Relaxed structures from a DFT study of SiF3 adsorbed on Si-terminated tetragonal MoSi2(112) precovered with 14.5 F per nm²

They can include metastable forms and reference structures, such as a clean host or a free molecule. Learned potentials proposed many of the starting structures, and made any amorphous part.

A slab (F21Mo24Si61), relaxed in rev-vdW-DF2 with the first 48 atoms held:
106
Lattice="12.8556 0 0 -3.222 9.6417 0 0 0 25" pbc="T T F"
Si 3.178 3.18 6
Si 9.606 3.18 6
Si -0.039 6.394 6
Si 6.389 6.394 6
Si 3.172 9.608 6
Si 9.6 9.608 6
Si 5.609 2.397 6.673
Si 12.036 2.397 6.673
Si 2.392 5.611 6.673
Si 8.82 5.611 6.673
Si -0.825 8.825 6.673
Si 5.603 8.825 6.673
Mo 1.581 1.583 7.321
Mo 8.009 1.583 7.321
Mo 4.793 4.797 7.321
Mo 11.22 4.797 7.321
Mo 1.576 8.011 7.321
Mo 8.004 8.011 7.321
Si 3.982 0.769 7.968
Si 10.41 0.769 7.968
Si 0.765 3.983 7.968
Si 7.193 3.983 7.968
Si 3.977 7.197 7.968
Si 10.404 7.197 7.968
Si 3.196 3.199 8.641
Si 9.624 3.199 8.641
Si -0.02 6.413 8.641
Si 6.407 6.413 8.641
Si 3.191 9.627 8.641
Si 9.619 9.627 8.641
Mo 5.597 2.385 9.289
Mo 12.024 2.385 9.289
Mo 2.38 5.599 9.289
Mo 8.808 5.599 9.289
Mo -0.836 8.813 9.289
Mo 5.591 8.813 9.289
Si 1.57 1.571 9.937
Si 7.997 1.571 9.937
Si 4.781 4.785 9.937
Si 11.209 4.785 9.937
Si 1.564 7.999 9.937
Si 7.992 7.999 9.937
Si 4 0.787 10.609
Si 10.428 0.787 10.609
Si 0.784 4.001 10.609
Si 7.212 4.001 10.609
Si 3.995 7.215 10.609
Si 10.423 7.215 10.609
Mo 3.186 3.182 11.208
Mo 9.594 3.177 11.228
Mo -0.027 6.411 11.228
Mo 6.385 6.382 11.223
Mo 3.181 9.609 11.217
Mo 9.596 9.612 11.24
Si 5.577 2.34 11.895
Si 5.585 8.751 11.901
Si 11.978 2.369 12.045
Si 2.332 5.598 11.957
Si -0.881 8.813 12.042
Si 8.769 5.545 12.053
Si 8.003 1.58 12.424
Si 8.039 8.005 12.45
Si 1.645 1.657 12.512
Si 4.78 4.772 12.464
Si -1.597 4.858 12.483
Si 1.614 8.043 12.483
Mo 0.794 4.051 13.15
Mo 4.075 0.808 13.164
Mo 10.361 0.76 13.244
Mo 7.159 3.945 13.24
Mo 4.028 7.192 13.175
Mo 10.422 7.253 13.243
Si 2.946 2.96 14.197
Si -0.352 6.008 14.349
Si 2.778 9.16 14.263
Si 8.866 9.056 14.446
Si 8.748 2.442 14.522
Si 5.482 2.533 14.498
Si 5.622 5.779 14.52
Si 5.506 8.857 14.465
Si 2.649 5.394 14.564
F -0.133 2.977 14.978
F 9.539 6.079 15.009
F 0.692 7.145 15.016
F -0.047 9.589 15.031
Si 11.326 2.083 15.099
Si 8.136 5.202 15.093
Si -1.414 8.639 15.062
F 0.795 0.426 15.154
F 7.162 6.651 15.288
F 10.282 3.436 15.364
F 2.494 2.492 15.697
F -0.933 5.429 15.738
F 2.604 9.141 15.865
F 8.292 1.909 15.974
F 5.248 5.337 16.035
F 8.601 8.573 15.96
F 5.466 2.427 16.096
F 5.556 8.715 16.06
F 11.445 1.598 16.605
F 8.178 4.75 16.612
F -1.428 8.201 16.583
Si 2.609 5.436 16.967
F 3.206 6.827 17.441
F 1.113 5.343 17.485
F 3.41 4.268 17.673

A slab (F21Mo24Si61), relaxed in rev-vdW-DF2 with the first 48 atoms held:
106
Lattice="12.8556 0 0 -3.222 9.6417 0 0 0 25" pbc="T T F"
Si 3.178 3.18 6
Si 9.606 3.18 6
Si -0.039 6.394 6
Si 6.389 6.394 6
Si 3.172 9.608 6
Si 9.6 9.608 6
Si 5.609 2.397 6.673
Si 12.036 2.397 6.673
Si 2.392 5.611 6.673
Si 8.82 5.611 6.673
Si -0.825 8.825 6.673
Si 5.603 8.825 6.673
Mo 1.581 1.583 7.321
Mo 8.009 1.583 7.321
Mo 4.793 4.797 7.321
Mo 11.22 4.797 7.321
Mo 1.576 8.011 7.321
Mo 8.004 8.011 7.321
Si 3.982 0.769 7.968
Si 10.41 0.769 7.968
Si 0.765 3.983 7.968
Si 7.193 3.983 7.968
Si 3.977 7.197 7.968
Si 10.404 7.197 7.968
Si 3.196 3.199 8.641
Si 9.624 3.199 8.641
Si -0.02 6.413 8.641
Si 6.407 6.413 8.641
Si 3.191 9.627 8.641
Si 9.619 9.627 8.641
Mo 5.597 2.385 9.289
Mo 12.024 2.385 9.289
Mo 2.38 5.599 9.289
Mo 8.808 5.599 9.289
Mo -0.836 8.813 9.289
Mo 5.591 8.813 9.289
Si 1.57 1.571 9.937
Si 7.997 1.571 9.937
Si 4.781 4.785 9.937
Si 11.209 4.785 9.937
Si 1.564 7.999 9.937
Si 7.992 7.999 9.937
Si 4 0.787 10.609
Si 10.428 0.787 10.609
Si 0.784 4.001 10.609
Si 7.212 4.001 10.609
Si 3.995 7.215 10.609
Si 10.423 7.215 10.609
Mo 3.186 3.182 11.208
Mo 9.594 3.177 11.228
Mo -0.027 6.41 11.228
Mo 6.385 6.382 11.223
Mo 3.181 9.609 11.217
Mo 9.596 9.612 11.24
Si 5.577 2.34 11.895
Si 5.585 8.75 11.901
Si 11.978 2.369 12.045
Si 2.332 5.598 11.957
Si -0.881 8.813 12.042
Si 8.768 5.545 12.053
Si 8.003 1.58 12.423
Si 8.039 8.005 12.45
Si 1.645 1.657 12.512
Si 4.78 4.772 12.464
Si -1.597 4.858 12.483
Si 1.614 8.043 12.483
Mo 0.793 4.051 13.15
Mo 4.075 0.808 13.164
Mo 10.361 0.76 13.244
Mo 7.159 3.945 13.24
Mo 4.029 7.192 13.176
Mo 10.421 7.252 13.243
Si 2.946 2.96 14.197
Si -0.353 6.008 14.349
Si 2.778 9.161 14.263
Si 8.866 9.057 14.446
Si 8.748 2.441 14.522
Si 5.483 2.531 14.498
Si 5.621 5.777 14.521
Si 5.505 8.858 14.465
Si 2.647 5.396 14.564
F -0.133 2.976 14.978
F 9.538 6.079 15.01
F 0.691 7.147 15.012
F -0.048 9.59 15.031
Si 11.326 2.084 15.099
Si 8.135 5.201 15.094
Si -1.414 8.637 15.062
F 0.792 0.425 15.154
F 7.158 6.647 15.292
F 10.284 3.437 15.364
F 2.494 2.491 15.696
F -0.93 5.428 15.739
F 2.6 9.138 15.864
F 8.293 1.909 15.974
F 5.245 5.327 16.034
F 8.599 8.572 15.96
F 5.466 2.424 16.096
F 5.556 8.716 16.06
F 11.445 1.598 16.605
F 8.178 4.748 16.613
F -1.429 8.2 16.583
Si 2.613 5.457 16.967
F 3.25 6.833 17.43
F 1.118 5.409 17.493
F 3.386 4.271 17.676

A slab (F21Mo24Si61), relaxed in rev-vdW-DF2 with the first 48 atoms held:
106
Lattice="12.8556 0 0 -3.222 9.6417 0 0 0 25" pbc="T T F"
Si 3.178 3.18 6
Si 9.606 3.18 6
Si -0.039 6.394 6
Si 6.389 6.394 6
Si 3.172 9.608 6
Si 9.6 9.608 6
Si 5.609 2.397 6.673
Si 12.036 2.397 6.673
Si 2.392 5.611 6.673
Si 8.82 5.611 6.673
Si -0.825 8.825 6.673
Si 5.603 8.825 6.673
Mo 1.581 1.583 7.321
Mo 8.009 1.583 7.321
Mo 4.793 4.797 7.321
Mo 11.22 4.797 7.321
Mo 1.576 8.011 7.321
Mo 8.004 8.011 7.321
Si 3.982 0.769 7.968
Si 10.41 0.769 7.968
Si 0.765 3.983 7.968
Si 7.193 3.983 7.968
Si 3.977 7.197 7.968
Si 10.404 7.197 7.968
Si 3.196 3.199 8.641
Si 9.624 3.199 8.641
Si -0.02 6.413 8.641
Si 6.407 6.413 8.641
Si 3.191 9.627 8.641
Si 9.619 9.627 8.641
Mo 5.597 2.385 9.289
Mo 12.024 2.385 9.289
Mo 2.38 5.599 9.289
Mo 8.808 5.599 9.289
Mo -0.836 8.813 9.289
Mo 5.591 8.813 9.289
Si 1.57 1.571 9.937
Si 7.997 1.571 9.937
Si 4.781 4.785 9.937
Si 11.209 4.785 9.937
Si 1.564 7.999 9.937
Si 7.992 7.999 9.937
Si 4 0.787 10.609
Si 10.428 0.787 10.609
Si 0.784 4.001 10.609
Si 7.212 4.001 10.609
Si 3.995 7.215 10.609
Si 10.423 7.215 10.609
Mo 3.191 3.188 11.237
Mo 9.596 3.176 11.225
Mo -0.035 6.406 11.226
Mo 6.39 6.383 11.22
Mo 3.182 9.61 11.2
Mo 9.594 9.609 11.234
Si 2.352 5.607 11.92
Si 5.591 8.745 11.922
Si 5.56 2.357 11.951
Si 11.973 2.378 12.039
Si -0.867 8.79 12.047
Si 8.764 5.529 12.073
Si 7.994 1.569 12.431
Si 8.024 8.001 12.433
Si 1.598 1.611 12.477
Si -1.608 4.85 12.479
Si 4.818 4.785 12.471
Si 1.648 8.083 12.505
Mo 4.035 0.813 13.141
Mo 4.011 7.181 13.146
Mo 10.375 0.776 13.233
Mo 0.83 4.068 13.165
Mo 7.17 3.921 13.254
Mo 10.415 7.261 13.264
Si 2.908 2.886 14.048
Si -0.445 5.986 14.322
Si 2.922 9.313 14.277
Si 8.786 9.011 14.434
Si 8.821 2.471 14.515
Si 2.313 5.799 14.531
Si 5.544 5.787 14.534
Si 5.378 9.016 14.479
Si 5.812 2.137 14.615
F 0.841 7.05 14.91
F -0.027 2.969 14.987
F 9.481 6.109 15.037
F 0 9.506 15.005
Si 11.399 2.117 15.06
Si 8.082 5.21 15.124
Si -1.463 8.708 15.096
F 10.421 3.526 15.232
F 0.917 0.509 15.288
F 7.069 6.631 15.347
F 2.916 2.91 15.673
F -0.838 5.482 15.802
F 2.489 8.878 15.791
F 5.1 5.228 15.973
F 8.591 8.582 15.973
F 8.533 2.071 16.054
F 2.446 5.566 16.107
F 5.526 8.789 16.062
F 11.454 1.653 16.575
F 8.161 4.755 16.641
F -1.402 8.153 16.579
Si 5.599 1.868 17.018
F 4.21 1.181 17.358
F 6.736 0.977 17.666
F 5.65 3.281 17.732

A slab (F21Mo24Si61), relaxed in rev-vdW-DF2 with the first 48 atoms held:
106
Lattice="12.8556 0 0 -3.222 9.6417 0 0 0 25" pbc="T T F"
Si 3.178 3.18 6
Si 9.606 3.18 6
Si -0.039 6.394 6
Si 6.389 6.394 6
Si 3.172 9.608 6
Si 9.6 9.608 6
Si 5.609 2.397 6.673
Si 12.036 2.397 6.673
Si 2.392 5.611 6.673
Si 8.82 5.611 6.673
Si -0.825 8.825 6.673
Si 5.603 8.825 6.673
Mo 1.581 1.583 7.321
Mo 8.009 1.583 7.321
Mo 4.793 4.797 7.321
Mo 11.22 4.797 7.321
Mo 1.576 8.011 7.321
Mo 8.004 8.011 7.321
Si 3.982 0.769 7.968
Si 10.41 0.769 7.968
Si 0.765 3.983 7.968
Si 7.193 3.983 7.968
Si 3.977 7.197 7.968
Si 10.404 7.197 7.968
Si 3.196 3.199 8.641
Si 9.624 3.199 8.641
Si -0.02 6.413 8.641
Si 6.407 6.413 8.641
Si 3.191 9.627 8.641
Si 9.619 9.627 8.641
Mo 5.597 2.385 9.289
Mo 12.024 2.385 9.289
Mo 2.38 5.599 9.289
Mo 8.808 5.599 9.289
Mo -0.836 8.813 9.289
Mo 5.591 8.813 9.289
Si 1.57 1.571 9.937
Si 7.997 1.571 9.937
Si 4.781 4.785 9.937
Si 11.209 4.785 9.937
Si 1.564 7.999 9.937
Si 7.992 7.999 9.937
Si 4 0.787 10.609
Si 10.428 0.787 10.609
Si 0.784 4.001 10.609
Si 7.212 4.001 10.609
Si 3.995 7.215 10.609
Si 10.423 7.215 10.609
Mo 3.195 3.179 11.203
Mo 9.596 3.183 11.22
Mo 6.385 6.389 11.227
Mo 3.179 9.608 11.207
Mo 9.596 9.616 11.233
Mo -0.022 6.415 11.278
Si 5.583 2.32 11.914
Si 2.369 5.585 11.945
Si 11.987 2.361 12.039
Si -0.887 8.841 12.036
Si 5.564 8.755 11.966
Si 8.748 5.562 12.051
Si 8.022 1.598 12.397
Si 1.663 1.646 12.504
Si 4.803 4.769 12.471
Si 11.214 4.808 12.476
Si 1.624 8.04 12.483
Si 8.023 8.04 12.462
Mo 0.812 4.031 13.122
Mo 4.083 0.776 13.177
Mo 7.17 3.941 13.244
Mo 4.001 7.175 13.187
Mo 10.413 7.252 13.215
Mo 10.362 0.805 13.255
Si -0.216 6.174 13.873
Si 2.961 2.952 14.181
Si 5.46 2.549 14.505
Si 8.774 2.469 14.49
Si 5.62 5.804 14.543
Si 2.692 9.009 14.454
Si 8.832 9.094 14.474
Si 2.684 5.372 14.558
Si 5.464 8.921 14.588
F 0.021 2.957 14.943
F 9.598 6.08 15.008
F -0.091 9.544 15.038
F 7.268 0.394 15.093
Si 11.373 2.236 15.074
Si 8.18 5.208 15.084
Si -1.456 8.609 15.065
F 0.764 0.41 15.154
F 7.203 6.659 15.21
F 0.425 6.901 15.223
F 10.619 3.712 15.28
F 2.521 2.458 15.678
F 2.181 8.717 15.946
F 8.586 8.585 15.981
F 8.62 2.223 16.074
F 5.504 2.417 16.105
F 5.266 5.393 16.07
F 5.744 8.565 16.128
F 11.471 1.7 16.566
F 8.198 4.83 16.622
F -1.517 8.15 16.578
Si 2.376 5.221 16.927
F 0.864 4.771 17.162
F 2.598 6.622 17.63
F 3.312 4.177 17.66

A slab (F21Mo24Si61), relaxed in rev-vdW-DF2 with the first 48 atoms held:
106
Lattice="12.8556 0 0 -3.222 9.6417 0 0 0 25" pbc="T T F"
Si 3.178 3.18 6
Si 9.606 3.18 6
Si -0.039 6.394 6
Si 6.389 6.394 6
Si 3.172 9.608 6
Si 9.6 9.608 6
Si 5.609 2.397 6.673
Si 12.036 2.397 6.673
Si 2.392 5.611 6.673
Si 8.82 5.611 6.673
Si -0.825 8.825 6.673
Si 5.603 8.825 6.673
Mo 1.581 1.583 7.321
Mo 8.009 1.583 7.321
Mo 4.793 4.797 7.321
Mo 11.22 4.797 7.321
Mo 1.576 8.011 7.321
Mo 8.004 8.011 7.321
Si 3.982 0.769 7.968
Si 10.41 0.769 7.968
Si 0.765 3.983 7.968
Si 7.193 3.983 7.968
Si 3.977 7.197 7.968
Si 10.404 7.197 7.968
Si 3.196 3.199 8.641
Si 9.624 3.199 8.641
Si -0.02 6.413 8.641
Si 6.407 6.413 8.641
Si 3.191 9.627 8.641
Si 9.619 9.627 8.641
Mo 5.597 2.385 9.289
Mo 12.024 2.385 9.289
Mo 2.38 5.599 9.289
Mo 8.808 5.599 9.289
Mo -0.836 8.813 9.289
Mo 5.591 8.813 9.289
Si 1.57 1.571 9.937
Si 7.997 1.571 9.937
Si 4.781 4.785 9.937
Si 11.209 4.785 9.937
Si 1.564 7.999 9.937
Si 7.992 7.999 9.937
Si 4 0.787 10.609
Si 10.428 0.787 10.609
Si 0.784 4.001 10.609
Si 7.212 4.001 10.609
Si 3.995 7.215 10.609
Si 10.423 7.215 10.609
Mo 3.198 3.191 11.231
Mo 9.612 3.17 11.198
Mo 6.376 6.399 11.217
Mo 3.178 9.594 11.204
Mo 9.597 9.617 11.232
Mo -0.031 6.419 11.288
Si 5.563 2.37 11.892
Si 2.431 5.573 11.884
Si 11.973 2.372 12.028
Si 8.741 5.542 12.041
Si 5.571 8.731 12.039
Si -0.885 8.825 12.037
Si 8.019 1.541 12.388
Si 1.607 1.622 12.471
Si 11.186 4.81 12.475
Si 7.993 8.047 12.452
Si 1.647 8.072 12.546
Si 4.908 4.847 12.634
Mo 0.841 4.069 13.137
Mo 4.048 0.832 13.161
Mo 7.237 3.828 13.155
Mo 3.934 7.183 13.234
Mo 10.368 7.259 13.231
Mo 10.377 0.825 13.253
Si -0.303 6.21 13.858
Si 2.873 2.846 14.106
Si 2.894 9.328 14.368
Si 5.69 2.367 14.48
Si 8.754 2.441 14.481
Si 2.321 5.641 14.452
Si 8.787 9.078 14.462
Si 5.308 9.215 14.716
F 0.037 3.057 14.938
F 9.212 6.147 15.006
F -0.094 9.529 15.026
Si 11.401 2.286 15.052
Si 7.852 5.169 15.114
F 0.474 6.973 15.144
Si -1.491 8.63 15.077
F 0.768 0.412 15.246
F 10.588 3.715 15.32
Si 4.876 6.342 15.339
F 6.677 6.535 15.439
F 2.708 2.677 15.707
F 4.944 4.789 15.788
F 2.342 8.955 15.846
F 8.464 8.544 15.949
F 2.282 5.406 16.043
F 5.631 2.241 16.079
F 8.465 2.224 16.055
F 11.624 1.736 16.523
F 7.951 4.777 16.65
F -1.509 8.106 16.571
F 4.389 6.962 16.728
Si 5.585 9.204 17.202
F 9.641 0.796 17.737
F 6.415 7.967 17.758
F 4.167 9.323 17.895

A slab (F18Mo24Si60), relaxed in rev-vdW-DF2 with the first 48 atoms held:
102
Lattice="12.8556 0 0 -3.222 9.6417 0 0 0 25" pbc="T T F"
Si 3.178 3.18 6
Si 9.606 3.18 6
Si -0.039 6.394 6
Si 6.389 6.394 6
Si 3.172 9.608 6
Si 9.6 9.608 6
Si 5.609 2.397 6.673
Si 12.036 2.397 6.673
Si 2.392 5.611 6.673
Si 8.82 5.611 6.673
Si -0.825 8.825 6.673
Si 5.603 8.825 6.673
Mo 1.581 1.583 7.321
Mo 8.009 1.583 7.321
Mo 4.793 4.797 7.321
Mo 11.22 4.797 7.321
Mo 1.576 8.011 7.321
Mo 8.004 8.011 7.321
Si 3.982 0.769 7.968
Si 10.41 0.769 7.968
Si 0.765 3.983 7.968
Si 7.193 3.983 7.968
Si 3.977 7.197 7.968
Si 10.404 7.197 7.968
Si 3.196 3.199 8.641
Si 9.624 3.199 8.641
Si -0.02 6.413 8.641
Si 6.407 6.413 8.641
Si 3.191 9.627 8.641
Si 9.619 9.627 8.641
Mo 5.597 2.385 9.289
Mo 12.024 2.385 9.289
Mo 2.38 5.599 9.289
Mo 8.808 5.599 9.289
Mo -0.836 8.813 9.289
Mo 5.591 8.813 9.289
Si 1.57 1.571 9.937
Si 7.997 1.571 9.937
Si 4.781 4.785 9.937
Si 11.209 4.785 9.937
Si 1.564 7.999 9.937
Si 7.992 7.999 9.937
Si 4 0.787 10.609
Si 10.428 0.787 10.609
Si 0.784 4.001 10.609
Si 7.212 4.001 10.609
Si 3.995 7.215 10.609
Si 10.423 7.215 10.609
Mo 3.195 3.177 11.221
Mo 9.597 3.182 11.228
Mo 6.381 6.385 11.231
Mo 3.179 9.603 11.213
Mo 9.594 9.612 11.241
Mo -0.021 6.416 11.293
Si 2.348 5.613 11.837
Si 5.585 2.315 11.909
Si 5.568 8.758 11.946
Si 11.984 2.353 12.022
Si 8.751 5.558 12.048
Si -0.888 8.843 12.036
Si 8.021 1.592 12.397
Si 1.655 1.637 12.517
Si 4.832 4.745 12.472
Si 11.21 4.808 12.485
Si 1.618 8.043 12.497
Si 8.017 8.024 12.458
Mo 0.805 4.019 13.131
Mo 4.084 0.778 13.191
Mo 4.018 7.187 13.198
Mo 10.415 7.259 13.223
Mo 10.361 0.801 13.259
Mo 7.175 3.934 13.257
Si -0.229 6.163 13.899
Si 2.962 2.892 14.218
Si 2.764 5.288 14.19
Si 5.491 2.518 14.509
Si 8.781 2.458 14.489
Si 2.703 9.011 14.451
Si 8.829 9.078 14.455
Si 5.635 5.788 14.56
Si 5.481 8.926 14.59
F 0.018 2.956 14.948
F 9.591 6.082 15.021
F 7.256 0.387 15.123
Si 11.371 2.221 15.074
Si 8.188 5.19 15.1
Si -1.465 8.621 15.078
F -0.062 9.507 15.058
F 0.809 0.428 15.184
F 10.62 3.7 15.289
F 7.183 6.627 15.276
F 0.402 6.727 15.31
F 2.57 2.571 15.767
F 2.211 8.613 15.929
F 8.595 8.588 15.971
F 8.625 2.208 16.075
F 5.517 2.403 16.112
F 5.185 5.347 16.05
F 5.756 8.569 16.131
F 11.477 1.693 16.57
F 8.221 4.801 16.636
F -1.519 8.138 16.585
